Relaxed structures from a DFT study of an adlayer of CH3CH(CH3)O on Al-terminated γ-TiAl(110)

They can include metastable forms and reference structures, such as a clean host or a free molecule. Learned potentials proposed many of the starting structures, and made any amorphous part.

A slab (Al48C3H7OTi36), relaxed in rev-vdW-DF2 with the first 48 atoms held:
95
Lattice="12.1905 0 0 -4.0635 11.2331 0 0 0 27.5" pbc="T T F"
Al 0 1.404 6
Al 4.064 1.404 6
Al 8.127 1.404 6
Al 0 4.212 6
Al 4.064 4.212 6
Al 8.127 4.212 6
Al 0 7.021 6
Al 4.064 7.021 6
Al 8.127 7.021 6
Al 0 9.829 6
Al 4.064 9.829 6
Al 8.127 9.829 6
Ti 2.032 0 7.404
Ti 6.095 0 7.404
Ti 10.159 0 7.404
Ti 2.032 2.808 7.404
Ti 6.095 2.808 7.404
Ti 10.159 2.808 7.404
Ti -2.032 5.617 7.404
Ti 2.032 5.617 7.404
Ti 6.095 5.617 7.404
Ti -2.032 8.425 7.404
Ti 2.032 8.425 7.404
Ti 6.095 8.425 7.404
Al 0 1.404 8.808
Al 4.064 1.404 8.808
Al 8.127 1.404 8.808
Al 0 4.212 8.808
Al 4.064 4.212 8.808
Al 8.127 4.212 8.808
Al 0 7.021 8.808
Al 4.064 7.021 8.808
Al 8.127 7.021 8.808
Al 0 9.829 8.808
Al 4.064 9.829 8.808
Al 8.127 9.829 8.808
Ti 2.032 0 10.212
Ti 6.095 0 10.212
Ti 10.159 0 10.212
Ti 2.032 2.808 10.212
Ti 6.095 2.808 10.212
Ti 10.159 2.808 10.212
Ti -2.032 5.617 10.212
Ti 2.032 5.617 10.212
Ti 6.095 5.617 10.212
Ti -2.032 8.425 10.212
Ti 2.032 8.425 10.212
Ti 6.095 8.425 10.212
Al -0.01 1.412 11.624
Al 4.066 1.397 11.638
Al 8.135 1.408 11.624
Al -0.002 4.216 11.636
Al 4.063 4.205 11.642
Al 8.129 4.215 11.632
Al 0 7.027 11.642
Al 4.065 7.016 11.635
Al 8.126 7.021 11.633
Al 0.005 9.836 11.637
Al 4.071 9.824 11.625
Al 8.117 9.822 11.623
Ti 1.969 0.001 12.974
Ti 6.15 0.001 12.975
Ti 6.1 2.815 13.04
Ti 10.157 2.811 13.046
Ti 2.029 5.613 13.047
Ti 6.101 5.622 13.048
Ti 10.151 5.614 13.047
Ti 2.034 8.415 13.044
Ti 6.094 8.423 13.046
Ti 10.165 0 13.055
Ti 2.028 2.813 13.056
Ti -2.035 8.424 13.052
Al 0.01 1.406 14.369
Al 8.112 1.404 14.363
Al 4.043 1.453 14.414
Al -0.006 4.213 14.367
Al 4.066 4.225 14.367
Al 8.127 4.212 14.367
Al 0.003 7.007 14.368
Al 4.065 7.02 14.367
Al 8.125 7.021 14.367
Al -0.022 9.78 14.412
Al 4.049 9.828 14.366
Al 8.139 9.828 14.366
O 4.222 0 15.619
H 1.986 11.114 16.591
C 0.921 11.213 16.877
H 5.112 2.145 16.998
H 0.675 9.07 17.133
C 4.766 1.293 17.605
C 0.487 10.004 17.685
H 3.7 1.435 17.84
H -0.586 10.062 17.924
H 5.336 1.299 18.546
H 1.055 9.957 18.626

A slab (Al48C3H7OTi36), relaxed in rev-vdW-DF2 with the first 48 atoms held:
95
Lattice="12.1905 0 0 -4.0635 11.2331 0 0 0 27.5" pbc="T T F"
Al 0 1.404 6
Al 4.064 1.404 6
Al 8.127 1.404 6
Al 0 4.212 6
Al 4.064 4.212 6
Al 8.127 4.212 6
Al 0 7.021 6
Al 4.064 7.021 6
Al 8.127 7.021 6
Al 0 9.829 6
Al 4.064 9.829 6
Al 8.127 9.829 6
Ti 2.032 0 7.404
Ti 6.095 0 7.404
Ti 10.159 0 7.404
Ti 2.032 2.808 7.404
Ti 6.095 2.808 7.404
Ti 10.159 2.808 7.404
Ti -2.032 5.617 7.404
Ti 2.032 5.617 7.404
Ti 6.095 5.617 7.404
Ti -2.032 8.425 7.404
Ti 2.032 8.425 7.404
Ti 6.095 8.425 7.404
Al 0 1.404 8.808
Al 4.064 1.404 8.808
Al 8.127 1.404 8.808
Al 0 4.212 8.808
Al 4.064 4.212 8.808
Al 8.127 4.212 8.808
Al 0 7.021 8.808
Al 4.064 7.021 8.808
Al 8.127 7.021 8.808
Al 0 9.829 8.808
Al 4.064 9.829 8.808
Al 8.127 9.829 8.808
Ti 2.032 0 10.212
Ti 6.095 0 10.212
Ti 10.159 0 10.212
Ti 2.032 2.808 10.212
Ti 6.095 2.808 10.212
Ti 10.159 2.808 10.212
Ti -2.032 5.617 10.212
Ti 2.032 5.617 10.212
Ti 6.095 5.617 10.212
Ti -2.032 8.425 10.212
Ti 2.032 8.425 10.212
Ti 6.095 8.425 10.212
Al -0.01 1.412 11.624
Al 4.066 1.397 11.638
Al 8.135 1.408 11.624
Al -0.002 4.216 11.636
Al 4.063 4.205 11.642
Al 8.129 4.215 11.633
Al 0 7.027 11.642
Al 4.065 7.016 11.635
Al 8.127 7.021 11.633
Al 0.005 9.836 11.638
Al 4.071 9.824 11.625
Al 8.117 9.822 11.623
Ti 1.97 0.001 12.974
Ti 6.151 0 12.974
Ti 6.1 2.814 13.041
Ti 10.157 2.811 13.046
Ti 2.029 5.613 13.047
Ti 6.101 5.622 13.048
Ti 10.151 5.615 13.048
Ti 2.035 8.415 13.043
Ti 6.094 8.423 13.046
Ti 10.165 0 13.054
Ti 2.028 2.813 13.056
Ti -2.034 8.425 13.053
Al 0.01 1.406 14.369
Al 8.113 1.404 14.363
Al 4.042 1.453 14.414
Al -0.006 4.213 14.367
Al 4.067 4.225 14.368
Al 8.127 4.213 14.367
Al 0.004 7.007 14.368
Al 4.065 7.02 14.367
Al 8.125 7.022 14.367
Al -0.02 9.781 14.414
Al 4.049 9.828 14.365
Al 8.139 9.828 14.367
O 4.23 0 15.621
H 2.011 11.22 16.568
C 0.946 11.231 16.869
H 4.976 2.162 17.05
H 0.87 9.07 17.067
C 4.704 1.27 17.637
C 0.616 9.971 17.647
H 3.634 1.325 17.889
H -0.455 9.939 17.899
H 5.287 1.295 18.57
H 1.198 9.944 18.58

A slab (Al48C3H7OTi36), relaxed in rev-vdW-DF2 with the first 48 atoms held:
95
Lattice="12.1905 0 0 -4.0635 11.2331 0 0 0 27.5" pbc="T T F"
Al 0 1.404 6
Al 4.064 1.404 6
Al 8.127 1.404 6
Al 0 4.212 6
Al 4.064 4.212 6
Al 8.127 4.212 6
Al 0 7.021 6
Al 4.064 7.021 6
Al 8.127 7.021 6
Al 0 9.829 6
Al 4.064 9.829 6
Al 8.127 9.829 6
Ti 2.032 0 7.404
Ti 6.095 0 7.404
Ti 10.159 0 7.404
Ti 2.032 2.808 7.404
Ti 6.095 2.808 7.404
Ti 10.159 2.808 7.404
Ti -2.032 5.617 7.404
Ti 2.032 5.617 7.404
Ti 6.095 5.617 7.404
Ti -2.032 8.425 7.404
Ti 2.032 8.425 7.404
Ti 6.095 8.425 7.404
Al 0 1.404 8.808
Al 4.064 1.404 8.808
Al 8.127 1.404 8.808
Al 0 4.212 8.808
Al 4.064 4.212 8.808
Al 8.127 4.212 8.808
Al 0 7.021 8.808
Al 4.064 7.021 8.808
Al 8.127 7.021 8.808
Al 0 9.829 8.808
Al 4.064 9.829 8.808
Al 8.127 9.829 8.808
Ti 2.032 0 10.212
Ti 6.095 0 10.212
Ti 10.159 0 10.212
Ti 2.032 2.808 10.212
Ti 6.095 2.808 10.212
Ti 10.159 2.808 10.212
Ti -2.032 5.617 10.212
Ti 2.032 5.617 10.212
Ti 6.095 5.617 10.212
Ti -2.032 8.425 10.212
Ti 2.032 8.425 10.212
Ti 6.095 8.425 10.212
Al 0 1.411 11.642
Al 4.065 1.399 11.635
Al 8.126 1.404 11.633
Al 0.005 4.22 11.637
Al 4.071 4.208 11.625
Al 8.117 4.205 11.623
Al 0.002 7.014 11.638
Al 4.072 7.025 11.624
Al 8.117 7.029 11.624
Al 0 9.822 11.642
Al 4.065 9.831 11.632
Al 8.125 9.832 11.636
Ti 6.101 0.006 13.048
Ti 2.035 2.799 13.044
Ti 6.094 2.806 13.046
Ti 2.087 5.617 12.974
Ti 10.096 5.617 12.974
Ti 2.036 8.431 13.04
Ti 6.094 8.427 13.046
Ti -2.034 11.23 13.047
Ti 6.087 11.231 13.048
Ti 10.155 2.807 13.052
Ti 6.102 5.616 13.054
Ti -2.035 8.43 13.056
Al 0.003 1.391 14.368
Al 4.065 1.404 14.367
Al 8.125 1.405 14.367
Al -0.022 4.164 14.412
Al 4.049 4.212 14.366
Al 8.139 4.212 14.367
Al 4.049 7.02 14.363
Al 8.138 7.022 14.369
Al -0.02 7.07 14.414
Al 0.003 9.842 14.367
Al 4.064 9.829 14.367
Al 8.121 9.83 14.367
O 0.159 5.616 15.619
H 1.987 5.498 16.59
C 0.922 5.595 16.877
H 1.048 7.76 17
H 0.679 3.451 17.13
C 0.703 6.907 17.606
C 0.49 4.385 17.684
H -0.363 7.048 17.842
H -0.582 4.442 17.924
H 1.273 6.913 18.547
H 1.06 4.337 18.624

A slab (Al48C3H7OTi36), relaxed in rev-vdW-DF2 with the first 48 atoms held:
95
Lattice="12.1905 0 0 -4.0635 11.2331 0 0 0 27.5" pbc="T T F"
Al 0 1.404 6
Al 4.064 1.404 6
Al 8.127 1.404 6
Al 0 4.212 6
Al 4.064 4.212 6
Al 8.127 4.212 6
Al 0 7.021 6
Al 4.064 7.021 6
Al 8.127 7.021 6
Al 0 9.829 6
Al 4.064 9.829 6
Al 8.127 9.829 6
Ti 2.032 0 7.404
Ti 6.095 0 7.404
Ti 10.159 0 7.404
Ti 2.032 2.808 7.404
Ti 6.095 2.808 7.404
Ti 10.159 2.808 7.404
Ti -2.032 5.617 7.404
Ti 2.032 5.617 7.404
Ti 6.095 5.617 7.404
Ti -2.032 8.425 7.404
Ti 2.032 8.425 7.404
Ti 6.095 8.425 7.404
Al 0 1.404 8.808
Al 4.064 1.404 8.808
Al 8.127 1.404 8.808
Al 0 4.212 8.808
Al 4.064 4.212 8.808
Al 8.127 4.212 8.808
Al 0 7.021 8.808
Al 4.064 7.021 8.808
Al 8.127 7.021 8.808
Al 0 9.829 8.808
Al 4.064 9.829 8.808
Al 8.127 9.829 8.808
Ti 2.032 0 10.212
Ti 6.095 0 10.212
Ti 10.159 0 10.212
Ti 2.032 2.808 10.212
Ti 6.095 2.808 10.212
Ti 10.159 2.808 10.212
Ti -2.032 5.617 10.212
Ti 2.032 5.617 10.212
Ti 6.095 5.617 10.212
Ti -2.032 8.425 10.212
Ti 2.032 8.425 10.212
Ti 6.095 8.425 10.212
Al -0.003 1.408 11.636
Al 4.063 1.397 11.642
Al 8.129 1.407 11.633
Al 0 4.219 11.642
Al 4.065 4.208 11.635
Al 8.127 4.213 11.633
Al 0.005 7.028 11.638
Al 4.071 7.016 11.625
Al 8.117 7.013 11.623
Al 0.002 9.822 11.638
Al 4.072 9.833 11.624
Al 8.117 9.837 11.624
Ti 6.1 0.006 13.041
Ti 10.157 0.003 13.046
Ti 2.029 2.805 13.047
Ti 6.101 2.814 13.048
Ti 10.151 2.806 13.048
Ti 2.035 5.607 13.043
Ti 6.094 5.615 13.046
Ti -2.094 8.425 12.974
Ti 2.087 8.425 12.974
Ti 2.027 0.005 13.056
Ti 10.157 5.616 13.053
Ti 6.102 8.425 13.055
Al -0.006 1.405 14.367
Al 4.066 1.417 14.368
Al 8.127 1.404 14.367
Al 0.003 4.199 14.368
Al 4.065 4.212 14.367
Al 8.125 4.214 14.367
Al -0.02 6.973 14.414
Al 4.049 7.02 14.366
Al 8.139 7.02 14.366
Al 4.049 9.829 14.363
Al 8.137 9.831 14.369
Al -0.022 9.879 14.413
O 0.161 8.426 15.62
H 2 8.433 16.58
C 0.932 8.429 16.874
H 0.883 6.265 17.062
H 0.868 10.592 17.064
C 0.614 7.161 17.644
C 0.604 9.694 17.645
H -0.458 7.115 17.889
H -0.469 9.732 17.888
H 1.19 7.137 18.581
H 1.178 9.721 18.583

A slab (Al48C3H7OTi36), relaxed in rev-vdW-DF2 with the first 48 atoms held:
95
Lattice="12.1905 0 0 -4.0635 11.2331 0 0 0 27.5" pbc="T T F"
Al 0 1.404 6
Al 4.064 1.404 6
Al 8.127 1.404 6
Al 0 4.212 6
Al 4.064 4.212 6
Al 8.127 4.212 6
Al 0 7.021 6
Al 4.064 7.021 6
Al 8.127 7.021 6
Al 0 9.829 6
Al 4.064 9.829 6
Al 8.127 9.829 6
Ti 2.032 0 7.404
Ti 6.095 0 7.404
Ti 10.159 0 7.404
Ti 2.032 2.808 7.404
Ti 6.095 2.808 7.404
Ti 10.159 2.808 7.404
Ti -2.032 5.617 7.404
Ti 2.032 5.617 7.404
Ti 6.095 5.617 7.404
Ti -2.032 8.425 7.404
Ti 2.032 8.425 7.404
Ti 6.095 8.425 7.404
Al 0 1.404 8.808
Al 4.064 1.404 8.808
Al 8.127 1.404 8.808
Al 0 4.212 8.808
Al 4.064 4.212 8.808
Al 8.127 4.212 8.808
Al 0 7.021 8.808
Al 4.064 7.021 8.808
Al 8.127 7.021 8.808
Al 0 9.829 8.808
Al 4.064 9.829 8.808
Al 8.127 9.829 8.808
Ti 2.032 0 10.212
Ti 6.095 0 10.212
Ti 10.159 0 10.212
Ti 2.032 2.808 10.212
Ti 6.095 2.808 10.212
Ti 10.159 2.808 10.212
Ti -2.032 5.617 10.212
Ti 2.032 5.617 10.212
Ti 6.095 5.617 10.212
Ti -2.032 8.425 10.212
Ti 2.032 8.425 10.212
Ti 6.095 8.425 10.212
Al -0.001 1.404 11.633
Al 4.063 1.411 11.642
Al 8.129 1.399 11.635
Al -0.01 4.205 11.623
Al 4.068 4.22 11.637
Al 8.134 4.208 11.626
Al -0.01 7.029 11.624
Al 4.065 7.013 11.639
Al 8.135 7.024 11.625
Al -0.003 9.833 11.636
Al 4.063 9.821 11.642
Al 8.128 9.831 11.633
Ti 10.164 0.005 13.048
Ti 6.098 2.798 13.043
Ti 10.157 2.806 13.046
Ti 1.968 5.617 12.972
Ti 6.15 5.617 12.976
Ti -2.033 8.427 13.046
Ti 6.1 8.43 13.042
Ti -2.041 11.23 13.047
Ti 2.03 11.23 13.047
Ti 2.028 2.806 13.051
Ti -2.026 5.616 13.055
Ti 2.026 8.43 13.055
Al -0.002 1.404 14.367
Al 4.066 1.389 14.367
Al 8.128 1.404 14.368
Al 0.013 4.211 14.366
Al 4.042 4.161 14.41
Al 8.112 4.212 14.367
Al 0.011 7.022 14.369
Al 8.113 7.02 14.365
Al 4.041 7.071 14.412
Al -0.006 9.83 14.367
Al 4.066 9.841 14.368
Al 8.127 9.828 14.368
O 4.207 5.615 15.615
H 6.014 5.596 16.632
C 4.938 5.609 16.892
H 4.846 3.446 17.083
H 4.895 7.773 17.078
C 4.573 4.348 17.653
C 4.601 6.879 17.65
H 3.492 4.32 17.861
H 3.521 6.931 17.858
H 5.116 4.316 18.61
H 5.145 6.901 18.607

A slab (Al48C6H14O2Ti36), relaxed in rev-vdW-DF2 with the first 48 atoms held:
106
Lattice="12.1905 0 0 -4.0635 11.2331 0 0 0 27.5" pbc="T T F"
Al 0 1.404 6
Al 4.064 1.404 6
Al 8.127 1.404 6
Al 0 4.212 6
Al 4.064 4.212 6
Al 8.127 4.212 6
Al 0 7.021 6
Al 4.064 7.021 6
Al 8.127 7.021 6
Al 0 9.829 6
Al 4.064 9.829 6
Al 8.127 9.829 6
Ti 2.032 0 7.404
Ti 6.095 0 7.404
Ti 10.159 0 7.404
Ti 2.032 2.808 7.404
Ti 6.095 2.808 7.404
Ti 10.159 2.808 7.404
Ti -2.032 5.617 7.404
Ti 2.032 5.617 7.404
Ti 6.095 5.617 7.404
Ti -2.032 8.425 7.404
Ti 2.032 8.425 7.404
Ti 6.095 8.425 7.404
Al 0 1.404 8.808
Al 4.064 1.404 8.808
Al 8.127 1.404 8.808
Al 0 4.212 8.808
Al 4.064 4.212 8.808
Al 8.127 4.212 8.808
Al 0 7.021 8.808
Al 4.064 7.021 8.808
Al 8.127 7.021 8.808
Al 0 9.829 8.808
Al 4.064 9.829 8.808
Al 8.127 9.829 8.808
Ti 2.032 0 10.212
Ti 6.095 0 10.212
Ti 10.159 0 10.212
Ti 2.032 2.808 10.212
Ti 6.095 2.808 10.212
Ti 10.159 2.808 10.212
Ti -2.032 5.617 10.212
Ti 2.032 5.617 10.212
Ti 6.095 5.617 10.212
Ti -2.032 8.425 10.212
Ti 2.032 8.425 10.212
Ti 6.095 8.425 10.212
Al 0.007 1.395 11.631
Al 4.056 1.399 11.622
Al 8.129 1.414 11.637
Al 0.01 4.214 11.625
Al 4.053 4.216 11.621
Al 8.128 4.214 11.642
Al 0.012 7.016 11.621
Al 4.052 7.021 11.623
Al 8.125 7.019 11.644
Al 0.008 9.835 11.621
Al 4.057 9.84 11.632
Al 8.125 9.819 11.634
Ti 2.033 0 13.049
Ti 6.038 2.801 12.975
Ti 10.213 2.813 12.982
Ti -2.024 5.622 13.046
Ti 2.032 5.616 13.046
Ti 6.088 5.622 13.034
Ti -1.972 8.432 12.978
Ti 6.045 8.422 12.971
Ti 2.027 11.228 13.046
Ti 6.101 11.229 13.036
Ti 2.042 2.811 13.053
Ti 2.019 8.42 13.055
Al 8.12 1.342 14.413
Al -0.017 1.412 14.365
Al 4.081 1.403 14.365
Al -0.012 4.212 14.365
Al 4.079 4.213 14.362
Al 8.116 4.26 14.387
Al -0.012 7.022 14.366
Al 4.077 7.022 14.362
Al 8.151 6.998 14.415
Al -0.016 9.83 14.368
Al 4.083 9.815 14.37
Al 8.152 9.87 14.414
O 8.198 2.814 15.601
O 7.964 8.435 15.652
H 6.1 8.54 16.554
C 7.157 8.456 16.876
H 7.04 6.294 17.009
H 10.226 1.891 17.081
C 8.318 2.918 17.058
H 7.374 10.602 17.119
H 6.285 3.655 17.247
H 8.778 3.905 17.249
H 8.818 0.83 17.364
H 6.454 1.895 17.463
C 9.243 1.827 17.568
C 7.36 7.151 17.624
C 6.927 2.868 17.669
C 7.545 9.676 17.692
H 8.419 7.02 17.895
H 8.607 9.63 17.976
H 6.758 7.147 18.545
H 6.935 9.728 18.607
H 9.379 1.927 18.656
H 6.984 3.007 18.759

A slab (Al48C6H14O2Ti36), relaxed in rev-vdW-DF2 with the first 48 atoms held:
106
Lattice="12.1905 0 0 -4.0635 11.2331 0 0 0 27.5" pbc="T T F"
Al 0 1.404 6
Al 4.064 1.404 6
Al 8.127 1.404 6
Al 0 4.212 6
Al 4.064 4.212 6
Al 8.127 4.212 6
Al 0 7.021 6
Al 4.064 7.021 6
Al 8.127 7.021 6
Al 0 9.829 6
Al 4.064 9.829 6
Al 8.127 9.829 6
Ti 2.032 0 7.404
Ti 6.095 0 7.404
Ti 10.159 0 7.404
Ti 2.032 2.808 7.404
Ti 6.095 2.808 7.404
Ti 10.159 2.808 7.404
Ti -2.032 5.617 7.404
Ti 2.032 5.617 7.404
Ti 6.095 5.617 7.404
Ti -2.032 8.425 7.404
Ti 2.032 8.425 7.404
Ti 6.095 8.425 7.404
Al 0 1.404 8.808
Al 4.064 1.404 8.808
Al 8.127 1.404 8.808
Al 0 4.212 8.808
Al 4.064 4.212 8.808
Al 8.127 4.212 8.808
Al 0 7.021 8.808
Al 4.064 7.021 8.808
Al 8.127 7.021 8.808
Al 0 9.829 8.808
Al 4.064 9.829 8.808
Al 8.127 9.829 8.808
Ti 2.032 0 10.212
Ti 6.095 0 10.212
Ti 10.159 0 10.212
Ti 2.032 2.808 10.212
Ti 6.095 2.808 10.212
Ti 10.159 2.808 10.212
Ti -2.032 5.617 10.212
Ti 2.032 5.617 10.212
Ti 6.095 5.617 10.212
Ti -2.032 8.425 10.212
Ti 2.032 8.425 10.212
Ti 6.095 8.425 10.212
Al 0.005 1.408 11.621
Al 4.065 1.415 11.613
Al 8.116 1.405 11.624
Al 0.001 4.207 11.641
Al 4.064 4.217 11.634
Al 8.126 4.21 11.643
Al 0.001 7.016 11.634
Al 4.063 7.026 11.641
Al 8.129 7.024 11.644
Al 0.001 9.818 11.613
Al 4.054 9.828 11.623
Al 8.134 9.825 11.622
Ti 10.157 -0.001 12.906
Ti 2.082 0 12.972
Ti 6.04 0 12.971
Ti 2.031 2.811 13.049
Ti 6.095 2.816 13.044
Ti -2.023 5.619 13.049
Ti 2.035 5.615 13.048
Ti -2.029 8.417 13.05
Ti 2.032 8.42 13.042
Ti 10.161 2.814 13.06
Ti 6.093 5.615 13.05
Ti 6.097 8.419 13.061
Al 0.001 1.438 14.416
Al 4.063 1.403 14.359
Al 8.168 1.435 14.419
Al 0.003 4.223 14.37
Al 4.063 4.209 14.369
Al 8.123 4.22 14.37
Al 0.005 7.023 14.368
Al 4.061 7.013 14.371
Al 8.133 7.009 14.37
Al 0 9.83 14.36
Al 4.105 9.798 14.417
Al 8.133 9.793 14.416
O 7.968 -0.001 15.669
O 8.036 11.232 15.656
H 1.996 11.215 16.48
H 6.217 11.183 16.65
C 3.038 11.23 16.854
C 7.288 11.222 16.919
H 7.118 2.161 17.032
H 11.335 2.155 17.092
H 3.111 9.068 17.057
H 7.424 9.063 17.137
C 7.342 1.272 17.642
C 11.648 1.273 17.673
C 3.31 9.97 17.657
C 7.671 9.977 17.701
H 0.534 1.356 17.888
H -3.441 9.975 17.919
H 8.388 1.332 17.981
H 4.356 9.941 18
H 6.687 1.296 18.525
H 2.652 9.938 18.539
H 11.099 1.286 18.628
H 7.12 9.944 18.653

A slab (Al48C6H14O2Ti36), relaxed in rev-vdW-DF2 with the first 48 atoms held:
106
Lattice="12.1905 0 0 -4.0635 11.2331 0 0 0 27.5" pbc="T T F"
Al 0 1.404 6
Al 4.064 1.404 6
Al 8.127 1.404 6
Al 0 4.212 6
Al 4.064 4.212 6
Al 8.127 4.212 6
Al 0 7.021 6
Al 4.064 7.021 6
Al 8.127 7.021 6
Al 0 9.829 6
Al 4.064 9.829 6
Al 8.127 9.829 6
Ti 2.032 0 7.404
Ti 6.095 0 7.404
Ti 10.159 0 7.404
Ti 2.032 2.808 7.404
Ti 6.095 2.808 7.404
Ti 10.159 2.808 7.404
Ti -2.032 5.617 7.404
Ti 2.032 5.617 7.404
Ti 6.095 5.617 7.404
Ti -2.032 8.425 7.404
Ti 2.032 8.425 7.404
Ti 6.095 8.425 7.404
Al 0 1.404 8.808
Al 4.064 1.404 8.808
Al 8.127 1.404 8.808
Al 0 4.212 8.808
Al 4.064 4.212 8.808
Al 8.127 4.212 8.808
Al 0 7.021 8.808
Al 4.064 7.021 8.808
Al 8.127 7.021 8.808
Al 0 9.829 8.808
Al 4.064 9.829 8.808
Al 8.127 9.829 8.808
Ti 2.032 0 10.212
Ti 6.095 0 10.212
Ti 10.159 0 10.212
Ti 2.032 2.808 10.212
Ti 6.095 2.808 10.212
Ti 10.159 2.808 10.212
Ti -2.032 5.617 10.212
Ti 2.032 5.617 10.212
Ti 6.095 5.617 10.212
Ti -2.032 8.425 10.212
Ti 2.032 8.425 10.212
Ti 6.095 8.425 10.212
Al 0.007 1.393 11.632
Al 4.056 1.399 11.621
Al 8.129 1.414 11.634
Al 0.012 4.213 11.623
Al 4.052 4.217 11.621
Al 8.129 4.215 11.644
Al 0.01 7.018 11.621
Al 4.054 7.019 11.625
Al 8.126 7.019 11.642
Al 0.008 9.834 11.621
Al 4.056 9.839 11.63
Al 8.125 9.819 11.637
Ti 2.037 0.006 13.045
Ti 6.094 0 13.048
Ti 10.153 0.004 13.036
Ti 6.035 2.802 12.978
Ti 10.209 2.811 12.971
Ti -2.025 5.612 13.035
Ti 2.032 5.617 13.046
Ti 6.088 5.611 13.046
Ti -1.974 8.432 12.975
Ti 6.04 8.421 12.981
Ti 2.044 2.813 13.055
Ti 2.023 8.422 13.052
Al -0.019 1.418 14.37
Al 4.079 1.403 14.368
Al 8.102 1.364 14.414
Al -0.013 4.211 14.362
Al 4.075 4.211 14.366
Al 8.103 4.234 14.415
Al -0.016 7.02 14.362
Al 4.076 7.021 14.364
Al 8.137 6.974 14.389
Al -0.017 9.83 14.364
Al 4.08 9.822 14.364
Al 8.133 9.892 14.412
O 8.06 8.421 15.601
O 8.29 2.798 15.652
H 10.154 2.683 16.553
C 9.098 2.776 16.876
H 9.233 4.937 17.003
H 8.864 0.632 17.126
C 7.959 8.327 17.06
H 5.974 9.197 17.084
H -2.146 7.757 17.242
H 7.581 7.309 17.267
H 7.294 10.371 17.341
H -2.452 9.501 17.438
C 8.906 4.085 17.62
C 6.953 9.346 17.563
C 8.701 1.561 17.696
C -2.845 8.496 17.66
H 7.847 4.224 17.89
H 7.64 1.616 17.981
H 9.507 4.085 18.542
H 9.311 1.507 18.611
H 6.833 9.252 18.653
H -2.884 8.368 18.752

A slab (Al48C6H14O2Ti36), relaxed in rev-vdW-DF2 with the first 48 atoms held:
106
Lattice="12.1905 0 0 -4.0635 11.2331 0 0 0 27.5" pbc="T T F"
Al 0 1.404 6
Al 4.064 1.404 6
Al 8.127 1.404 6
Al 0 4.212 6
Al 4.064 4.212 6
Al 8.127 4.212 6
Al 0 7.021 6
Al 4.064 7.021 6
Al 8.127 7.021 6
Al 0 9.829 6
Al 4.064 9.829 6
Al 8.127 9.829 6
Ti 2.032 0 7.404
Ti 6.095 0 7.404
Ti 10.159 0 7.404
Ti 2.032 2.808 7.404
Ti 6.095 2.808 7.404
Ti 10.159 2.808 7.404
Ti -2.032 5.617 7.404
Ti 2.032 5.617 7.404
Ti 6.095 5.617 7.404
Ti -2.032 8.425 7.404
Ti 2.032 8.425 7.404
Ti 6.095 8.425 7.404
Al 0 1.404 8.808
Al 4.064 1.404 8.808
Al 8.127 1.404 8.808
Al 0 4.212 8.808
Al 4.064 4.212 8.808
Al 8.127 4.212 8.808
Al 0 7.021 8.808
Al 4.064 7.021 8.808
Al 8.127 7.021 8.808
Al 0 9.829 8.808
Al 4.064 9.829 8.808
Al 8.127 9.829 8.808
Ti 2.032 0 10.212
Ti 6.095 0 10.212
Ti 10.159 0 10.212
Ti 2.032 2.808 10.212
Ti 6.095 2.808 10.212
Ti 10.159 2.808 10.212
Ti -2.032 5.617 10.212
Ti 2.032 5.617 10.212
Ti 6.095 5.617 10.212
Ti -2.032 8.425 10.212
Ti 2.032 8.425 10.212
Ti 6.095 8.425 10.212
Al -0.001 1.409 11.64
Al 4.065 1.407 11.643
Al 8.128 1.401 11.634
Al -0.011 4.209 11.62
Al 4.076 4.209 11.621
Al 8.127 4.206 11.618
Al -0.013 7.024 11.621
Al 4.074 7.025 11.62
Al 8.127 7.027 11.618
Al -0.002 9.827 11.642
Al 4.064 9.824 11.64
Al 8.126 9.833 11.634
Ti 2.032 5.617 12.894
Ti 6.101 0.003 13.048
Ti 6.096 2.801 13.046
Ti 10.16 2.804 13.045
Ti 6.136 5.617 12.977
Ti 10.118 5.617 12.977
Ti -2.032 8.433 13.045
Ti 6.095 8.43 13.045
Ti -2.037 11.23 13.048
Ti 10.159 0 13.05
Ti 2.032 2.8 13.06
Ti 2.032 8.433 13.059
Al -0.002 1.393 14.369
Al 4.068 1.393 14.367
Al 8.128 1.41 14.37
Al 0.051 4.177 14.416
Al 4.015 4.176 14.417
Al 8.127 4.216 14.364
Al 8.127 7.017 14.364
Al 0.049 7.058 14.416
Al 4.012 7.057 14.416
Al -0.005 9.841 14.367
Al 4.065 9.84 14.369
Al 8.126 9.824 14.37
O -0.112 5.618 15.65
O 4.173 5.616 15.65
H -1.951 5.583 16.606
H 6.013 5.642 16.606
C -0.883 5.614 16.897
C 4.944 5.619 16.898
H -0.769 3.456 17.113
H 4.924 3.453 17.07
H -0.878 7.781 17.062
H 4.843 7.779 17.106
C 4.646 4.341 17.66
C -0.526 4.367 17.684
C -0.593 6.897 17.655
C 4.597 6.872 17.68
H 3.574 4.278 17.905
H 0.548 4.355 17.925
H 3.523 6.89 17.923
H 0.478 6.968 17.9
H -1.098 4.336 18.624
H 5.223 4.316 18.596
H -1.17 6.921 18.591
H 5.17 6.902 18.619
